Relaxed surfaces of Pt5Co3Ni (I4mm)

Miller indices refer to the conventional cell with roughly a = 2.7 Å, c = 33.5 Å. A slab's termination, or an adsorbate's site, needn't be the most stable one. Unless it was free, the lattice is the bulk crystal's, which may come from another functional.

A (109) slab (12 Co, 4 Ni and 20 Pt atoms, net moment 36.1 μB), relaxed in r2SCAN with the first 18 atoms held:
36
Lattice="2.6953 0 0 -1.3477 20.6694 0 0 0 20.9273" pbc="T T F"
Pt 0.008 2.782 5.926
Pt -0.025 7.348 5.92
Co 1.339 9.592 5.939
Pt 0.01 11.868 5.87
Ni 1.342 0.458 5.97
Co 1.334 5.011 5.966
Pt 1.353 14.356 5.982
Co -0.012 16.559 6.048
Pt 1.332 18.923 6.006
Pt 0 10.268 8.042
Pt 0 1.173 8.109
Co 1.348 3.436 8.084
Pt 0 5.723 8.077
Co 1.348 8.023 8.08
Ni 0 19.574 8.129
Pt 1.348 12.785 8.202
Co 0 15.035 8.168
Pt 1.348 17.309 8.152
Pt 0 8.749 10.223
Co 1.342 1.946 10.266
Pt -0.015 4.229 10.254
Co 1.344 6.529 10.261
Co -0.003 13.514 10.338
Pt 1.349 15.769 10.321
Ni 0.014 18.04 10.338
Pt 1.345 20.326 10.269
Pt 1.343 11.262 10.386
Co 1.374 0.393 12.371
Pt 0.007 2.62 12.423
Co 1.355 4.963 12.367
Pt 1.38 18.715 12.436
Pt 0.002 7.173 12.451
Co 0.009 11.935 12.495
Pt 1.352 14.178 12.506
Ni 0.016 16.498 12.466
Pt 1.352 9.664 12.559

A (109) slab with O added as an adsorbate (24 Co, 8 Ni, 1 O and 40 Pt atoms, net moment 74.7 μB), relaxed in r2SCAN with the first 36 atoms held:
73
Lattice="5.3906 0 0 -1.3477 20.6694 0 0 0 20.9273" pbc="T T F"
Pt 0.008 2.782 5.926
Pt 2.703 2.782 5.926
Pt -0.025 7.348 5.92
Pt 2.671 7.348 5.92
Co 1.339 9.592 5.939
Co 4.035 9.592 5.939
Pt 0.01 11.868 5.87
Pt 2.705 11.868 5.87
Ni 1.342 0.458 5.97
Ni 4.037 0.458 5.97
Co 1.334 5.011 5.966
Co 4.03 5.011 5.966
Pt 1.353 14.356 5.982
Pt 4.048 14.356 5.982
Co -0.012 16.559 6.048
Co 2.684 16.559 6.048
Pt 1.332 18.923 6.006
Pt 4.027 18.923 6.006
Pt 0 10.268 8.042
Pt 2.695 10.268 8.042
Pt 0 1.173 8.109
Pt 2.695 1.173 8.109
Co 1.348 3.436 8.084
Co 4.043 3.436 8.084
Pt 0 5.723 8.077
Pt 2.695 5.723 8.077
Co 1.348 8.023 8.08
Co 4.043 8.023 8.08
Ni 0 19.574 8.129
Ni 2.695 19.574 8.129
Pt 1.348 12.785 8.202
Pt 4.043 12.785 8.202
Co 0 15.035 8.168
Co 2.695 15.035 8.168
Pt 1.348 17.309 8.152
Pt 4.043 17.309 8.152
Pt 2.682 4.225 10.244
Pt -0.005 8.744 10.219
Pt 2.692 8.749 10.22
Co 1.332 1.944 10.263
Co 4.053 1.946 10.257
Pt -0.01 4.233 10.266
Co 1.346 6.532 10.259
Co 4.037 6.53 10.264
Co -0.004 13.507 10.331
Co 2.691 13.5 10.342
Pt 1.345 15.756 10.324
Pt 4.039 15.755 10.323
Ni 0.007 18.036 10.313
Ni 2.697 18.034 10.313
Pt 4.046 20.321 10.295
Pt 1.347 20.35 10.319
Pt 1.339 11.25 10.38
Pt 4.042 11.252 10.383
Pt 2.702 2.628 12.385
Co 1.356 4.978 12.357
Co 4.025 4.965 12.357
Pt 1.356 18.625 12.416
Pt 4.046 18.585 12.399
Co 1.423 0.286 12.504
Co 3.988 0.338 12.465
Pt 0.012 2.734 12.459
Pt -0.004 7.184 12.458
Pt 2.692 7.17 12.456
Co 0.005 11.9 12.519
Co 2.689 11.911 12.473
Pt 1.341 14.138 12.507
Pt 4.042 14.132 12.505
Ni 0.01 16.427 12.483
Ni 2.684 16.425 12.48
Pt 1.342 9.646 12.563
Pt 4.04 9.649 12.563
O 0.006 0.935 13.525

A (109) slab with O added as an adsorbate (24 Co, 8 Ni, 1 O and 40 Pt atoms, net moment 74.7 μB), relaxed in r2SCAN with the first 36 atoms held:
73
Lattice="5.3906 0 0 -1.3477 20.6694 0 0 0 20.9273" pbc="T T F"
Pt 1.356 9.595 5.872
Pt 4.051 9.595 5.872
Co 0.013 11.868 5.931
Co 2.708 11.868 5.931
Pt 1.353 14.113 5.917
Pt 4.048 14.113 5.917
Ni 0.013 16.427 5.949
Ni 2.708 16.427 5.949
Co 1.376 0.32 6.034
Co 4.071 0.32 6.034
Pt 0.011 2.542 6
Pt 2.707 2.542 6
Pt 0.008 7.1 5.984
Pt 2.703 7.1 5.984
Pt 1.373 18.635 5.994
Pt 4.068 18.635 5.994
Co 1.366 4.89 6.055
Co 4.061 4.89 6.055
Pt 1.348 11.204 8.042
Pt 4.043 11.204 8.042
Co 0 13.453 8.077
Co 2.695 13.453 8.077
Pt 1.348 15.727 8.093
Pt 4.043 15.727 8.093
Ni 0 17.993 8.116
Ni 2.695 17.993 8.116
Pt 1.348 20.261 8.136
Pt 4.043 20.261 8.136
Co 1.348 1.854 8.16
Co 4.043 1.854 8.16
Pt 0 4.141 8.168
Pt 2.695 4.141 8.168
Co 1.348 6.441 8.165
Co 4.043 6.441 8.165
Pt 0 8.686 8.202
Pt 2.695 8.686 8.202
Pt 1.351 12.74 10.206
Pt 4.041 12.738 10.206
Pt 1.351 17.264 10.248
Pt 4.048 17.263 10.25
Pt 0.002 1.127 10.313
Pt 2.696 1.123 10.313
Co 1.348 3.359 10.342
Co 4.044 3.354 10.335
Pt 0.012 5.647 10.349
Pt 2.708 5.654 10.327
Co 1.339 7.939 10.317
Co 4.056 7.943 10.323
Co 0.004 14.977 10.252
Co 2.696 14.986 10.258
Ni -0.01 19.535 10.333
Ni 2.685 19.534 10.33
Pt 0.001 10.198 10.423
Pt 2.696 10.195 10.434
Co 1.365 4.936 12.439
Co 4.02 4.926 12.437
Pt 1.346 14.348 12.444
Pt 4.04 14.35 12.443
Co -0.013 16.541 12.372
Co 2.685 16.542 12.364
Pt 1.328 18.867 12.431
Pt 4.024 18.868 12.431
Ni 1.341 0.404 12.462
Ni 4.036 0.404 12.462
Pt 0.005 2.711 12.509
Pt 2.7 2.709 12.507
Pt -0.019 7.163 12.532
Pt 2.678 7.273 12.459
Pt -0.003 11.936 12.513
Pt 2.692 11.887 12.542
Co 1.393 9.591 12.594
Co 3.968 9.614 12.616
O -0.01 8.937 13.625
